Relaxed surfaces of Hf3TiO8 (P-1)

Miller indices refer to the conventional cell with roughly a = 5.1 Å, b = 5.3 Å, c = 10.2 Å, alpha = 90.7°, beta = 90.7°, gamma = 99.6°. A slab's termination, or an adsorbate's site, needn't be the most stable one. Unless it was free, the lattice is the bulk crystal's, which may come from another functional.

A (-112) slab (24 Hf, 64 O and 8 Ti atoms), relaxed in r2SCAN:
96
Lattice="6.6822 0 0 -0.5368 12.8495 0 0 0 26.6989" pbc="T T F"
O 4.845 9.751 7.383
O 1.613 3.326 7.464
O 4.499 4.241 7.83
O 3.1 7.423 7.903
O 0.967 10.439 7.914
O 0.09 0.968 8.022
O 3.145 11.648 8.292
Ti 0.149 3.246 8.394
Hf 2.989 9.572 8.355
O 3.051 1.185 8.5
O 0.038 5.212 8.495
O 6.163 7.686 8.49
Hf 4.724 6.074 8.605
Ti 6.014 9.617 8.648
Hf 1.143 12.435 8.583
Hf 4.987 0.31 8.859
Hf 3.151 3.203 8.92
Hf 1.365 6.747 8.913
O 5.903 11.679 9.357
O 5.104 2.303 9.537
O 2.826 5.382 9.502
O 1.661 8.665 9.659
O 4.329 9.405 9.839
O 1.186 3.034 9.879
O 1.48 12.208 10.547
O 4.971 5.875 10.586
O 4.658 0.011 10.913
O 0.998 6.546 10.931
O 3.367 3.42 11.094
O -0.24 9.83 11.18
Hf -0.5 11.967 11.432
Ti 3.179 5.653 11.525
O 0.161 1.144 11.593
Hf 4.891 2.057 11.658
O 3.205 7.504 11.734
Hf 1.228 8.509 11.704
Hf 1.463 2.714 11.894
Hf 4.555 9.127 11.885
O 2.599 10.084 11.923
O 6.192 3.602 11.964
Ti 2.653 11.933 12.111
Hf 6.305 5.595 12.163
O 2.981 1.319 12.45
O 1.685 4.743 12.623
O 6.007 7.755 12.572
O 4.719 11.109 12.653
O 0.883 11.8 12.946
O 4.349 5.385 12.964
O 5.175 1.765 13.735
O 1.422 8.199 13.753
O 4.268 8.89 14.046
O 1.157 2.407 14.076
O 2.98 12.244 14.127
O -0.139 5.831 14.249
Hf 3.219 1.554 14.536
Ti 6.334 8.066 14.588
O 3.332 3.548 14.735
Hf 1.379 4.436 14.805
O -0.294 9.915 14.776
Hf 4.432 10.872 14.813
Hf 4.633 5.093 15.041
Hf 1.077 11.49 14.995
O 5.783 12.495 14.965
O 2.68 6.005 15.106
Ti 6.345 1.496 15.174
Hf 2.805 8.032 15.267
O 2.545 10.169 15.519
O 6.157 3.729 15.604
O 1.844 0.604 15.768
O 4.866 7.139 15.786
O 4.553 1.275 16.113
O 0.825 7.792 16.151
O 1.656 4.116 16.82
O 4.658 10.594 16.86
O 0.644 11.334 17.039
O 0.016 1.768 17.197
O 4.42 4.847 17.162
O 3.084 8.32 17.342
Hf 1.476 0.403 17.786
Hf 6.373 3.946 17.779
Hf 4.537 6.839 17.84
Hf 4.8 1.076 18.094
Hf 1.162 7.564 18.115
Ti 2.973 10.382 18.051
O 2.804 1.938 18.203
O -0.209 5.965 18.199
O 2.824 12.313 18.209
Ti 2.693 3.903 18.305
Hf 5.998 10.427 18.344
O 5.842 8.351 18.407
O 2.751 6.182 18.677
O 1.338 9.56 18.785
O 5.887 12.576 18.796
O 5.025 2.909 18.869
O 1.229 3.824 19.235
O 4.142 10.248 19.316

A (1-12) slab (24 Hf, 64 O and 8 Ti atoms), relaxed in r2SCAN:
96
Lattice="6.6822 0 0 0.1289 12.881 0 0 0 26.8312" pbc="T T F"
O 3.414 3.946 7.547
O 0.125 10.403 7.484
O 4.516 12.38 7.669
O 6.499 3.124 7.993
O 3.105 9.519 7.969
O 1.6 6.322 8.063
Hf 5.004 10.529 8.32
Hf 1.672 4.213 8.418
O 5.319 8.34 8.462
O 4.728 6.06 8.618
O 1.283 12.645 8.604
Hf 3.271 7.604 8.658
O 1.894 2.113 8.788
Hf 3.169 0.42 8.924
Ti 0.189 1.399 8.861
Hf 4.829 4.017 8.935
Hf 1.429 10.486 8.92
Ti 6.507 6.987 8.996
O 4.708 1.766 9.37
O 1.235 8.379 9.435
O 0.068 5.071 9.626
O 3.409 11.42 9.756
O 6.23 10.714 9.937
O 2.9 4.375 10.04
O 3.464 7.886 10.594
O 0.116 1.466 10.666
O 6.242 7.188 10.949
O 2.877 0.718 11.068
O 5.065 3.767 11.112
O 1.745 10.287 11.267
Hf 4.802 1.681 11.542
Hf 1.515 8.149 11.527
Hf 6.462 5.163 11.729
O 1.762 6.079 11.754
Ti 3.254 11.589 11.781
O 5.091 12.526 11.766
Ti 2.935 4.614 11.887
Hf 6.419 10.985 11.937
O 1.183 3.688 11.992
O 4.446 10.118 11.982
Hf 4.727 8.104 12.23
Hf 1.418 1.664 12.272
O 4.461 5.896 12.47
O 1.159 12.415 12.503
O 3.307 2.661 12.689
O 6.647 8.979 12.696
O 6.126 1.888 13.143
O 2.826 8.245 13.088
O 6.623 5.551 13.744
O 3.323 11.909 13.688
O 2.802 4.818 14.135
O 6.142 11.135 14.142
O 1.608 1.382 14.328
O 4.988 7.9 14.362
Hf 4.722 5.692 14.601
Hf 1.349 12.132 14.56
O 5.003 3.678 14.849
O 1.584 10.108 14.839
Hf 3.03 2.811 14.894
Ti 6.514 9.182 14.944
Ti 6.195 2.207 15.05
O 4.358 1.27 15.065
O 1.005 7.717 15.077
Hf 2.987 8.634 15.102
Hf 1.251 5.647 15.305
Hf 4.647 12.115 15.289
O 1.022 3.509 15.564
O 4.384 10.029 15.719
O 6.443 0.197 15.763
O 3.207 6.608 15.882
O 5.985 5.911 16.238
O 2.651 12.33 16.165
O 6.549 9.421 16.791
O 3.218 3.082 16.894
O 6.04 2.377 17.076
O 2.699 8.725 17.205
O 1.531 5.417 17.396
O 4.741 12.03 17.461
Ti 2.942 6.81 17.835
Hf 6.151 0.496 17.907
Hf 1.338 3.31 17.911
Hf 4.62 9.779 17.896
O 0.872 11.683 18.044
Ti 2.578 12.397 17.97
O 1.483 1.151 18.227
Hf 6.177 6.192 18.174
O 4.721 7.737 18.213
O 4.13 5.457 18.369
Hf 1.095 9.583 18.413
Hf 4.445 3.268 18.511
O 1.167 7.475 18.768
O 2.95 10.672 18.838
O 6.343 4.277 18.862
O 4.933 1.417 19.162
O 2.642 3.393 19.348
O 6.034 9.85 19.284

A (11-2) slab (24 Hf, 64 O and 8 Ti atoms), relaxed in r2SCAN:
96
Lattice="7.846 0 0 0.3007 12.0806 0 0 0 25.9381" pbc="T T F"
O 1.317 3.993 7.532
O 5.445 10.109 7.687
O 0.979 1.104 7.906
O 0.264 6.819 7.923
O 4.174 0.626 7.974
O 6.088 3.506 7.98
O 5.232 7.242 8.004
O 2.337 9.967 8.183
Hf 7.906 2.806 8.498
Hf 1.844 5.461 8.717
O 2.577 7.441 8.678
Hf 4.102 8.843 8.653
Hf 2.623 12.025 8.669
Ti 6.493 6.323 8.824
Hf 4.607 2.488 8.862
Hf 0.811 8.617 8.872
Ti 5.862 11.387 8.86
O 6.283 1.219 9.277
O 3.428 4.217 9.273
O 7.512 10.312 9.325
O 0.163 4.801 9.679
O 4.315 10.755 9.77
O 2.96 1.497 10.001
O 7.049 7.673 9.968
O 5.458 5.74 10.377
O 1.675 11.743 10.478
O 0.416 2.436 10.58
O 4.348 8.398 10.671
O 5.133 2.969 10.794
O 1.433 8.855 10.806
O 2.225 5.836 10.96
O 6.301 11.641 11.15
Hf 4.013 4.653 11.272
Hf 6.515 1.575 11.383
Hf 8.091 10.624 11.41
Ti 2.061 1.187 11.552
Hf 0.664 4.34 11.655
Hf 6.004 7.27 11.733
Ti 2.651 7.7 11.769
Hf 4.703 10.308 11.761
O 2.461 3.242 11.999
O 6.502 9.246 12.109
O 3.642 12.04 12.208
O 7.39 5.942 12.288
O 0.222 0.506 12.473
O 4.179 6.528 12.54
O 7.101 3.238 12.704
O 3.29 9.232 12.779
O 5.407 1.497 13.159
O 1.595 7.491 13.234
O 4.518 4.201 13.398
O 0.628 10.223 13.465
O 1.306 4.786 13.65
O 5.355 10.77 13.73
O 2.195 1.483 13.829
O 6.235 7.486 13.939
Hf 3.994 0.421 14.177
Ti 6.046 3.028 14.169
Hf 2.692 3.459 14.205
Hf 0.186 6.388 14.283
Ti 6.636 9.542 14.386
Hf 0.605 0.105 14.528
Hf 2.181 9.154 14.555
Hf 4.683 6.076 14.666
O 2.696 11.169 14.788
O 6.471 4.893 14.978
O 7.263 1.874 15.132
O 3.563 7.76 15.144
O 4.349 2.331 15.267
O 0.434 8.293 15.358
O 7.322 11.067 15.46
O 3.239 4.988 15.561
O 5.737 9.231 15.937
O 1.647 3.056 15.97
O 4.682 12.054 16.168
O 0.688 5.928 16.259
O 1.184 0.417 16.613
O 5.268 6.512 16.665
O 2.414 9.51 16.661
Hf 7.885 2.111 17.066
Ti 2.203 4.406 17.114
Hf 4.089 8.241 17.076
Ti 3.135 11.423 17.078
Hf 6.852 5.268 17.221
Hf 4.594 1.886 17.285
O 6.12 3.288 17.26
Hf 6.374 10.785 17.269
Hf 0.791 7.923 17.44
O 6.36 0.761 17.755
O 3.465 3.487 17.934
O 0.587 3.91 18.016
O 2.609 7.223 17.958
O 7.717 9.625 18.032
O 4.522 10.103 17.964
O 3.252 0.62 18.251
O 7.379 6.736 18.406

A (-111) slab (18 Hf, 48 O and 6 Ti atoms), relaxed in r2SCAN with the first 28 atoms held:
72
Lattice="6.6822 0 0 2.9707 10.919 0 0 0 26.6774" pbc="T T F"
Hf 1.454 1.704 11.504
O 4.357 8.681 11.466
O 2.963 0.197 11.655
O 7.716 5.629 11.667
O 6.184 2.512 11.854
Ti 3.184 4.633 11.979
Hf 6.326 4.386 12.575
O 3.21 6.363 12.681
O 6.467 8.745 12.706
O 1.697 3.422 12.778
O 5.182 0.199 12.971
Hf 7.938 7.27 12.959
O 4.342 3.994 13.319
Hf 4.557 7.842 13.331
O 1.144 0.771 13.512
O 6.027 6.367 13.584
O 2.602 8.749 13.609
Hf 6.168 10.726 13.715
Ti 9.31 10.478 14.311
O 3.34 1.68 14.436
O 6.561 3.996 14.635
O 4.779 9.482 14.623
Hf 1.387 2.489 14.786
O 8.138 6.431 14.824
O 7.531 10.079 15.128
Hf 4.629 3.101 15.166
O 6.138 1.594 15.317
O 4.209 7.027 15.329
O 1.592 3.082 7.52
O 4.325 4.612 7.978
Ti 6.764 3.311 8.52
O 6.735 5.155 8.844
Hf 3.198 3.235 8.856
O 5.15 2.264 8.98
O 3.116 7.395 9.008
Hf 4.716 6.008 9.324
O 4.896 9.777 9.275
O 6.206 7.476 9.681
Hf 8.061 6.481 9.799
O 1.175 2.877 9.87
O 7.688 10.19 9.937
O 2.837 4.981 9.976
Hf 3.036 9.307 10.102
Ti 6.067 9.275 10.477
O 0.191 0.341 10.691
O 3.404 2.569 10.885
Hf 4.917 1.075 11.031
O 4.989 5.097 11.113
O 8.404 8.019 11.056
O 2.67 3.928 15.552
Ti 6.38 6.038 15.662
Hf 2.816 5.845 16.331
O 2.97 10.188 16.292
O 1.743 1.421 16.51
O 4.884 4.857 16.495
O 6.338 7.7 16.506
Hf 4.405 8.729 16.521
O 7.518 5.421 17.04
Hf 7.726 9.271 16.968
O 4.394 2.203 17.144
O 2.62 7.868 17.222
Hf 6.373 1.089 17.372
O 5.728 9.929 17.455
O 6.644 3.038 17.737
Ti 2.692 0.991 17.996
O 7.922 10.817 18.209
O 3.048 5.249 18.313
Hf 4.586 3.888 18.371
Hf 1.155 4.23 18.679
O 1.146 0.693 18.805
O 2.777 2.831 18.995
O 6.079 4.608 19.564
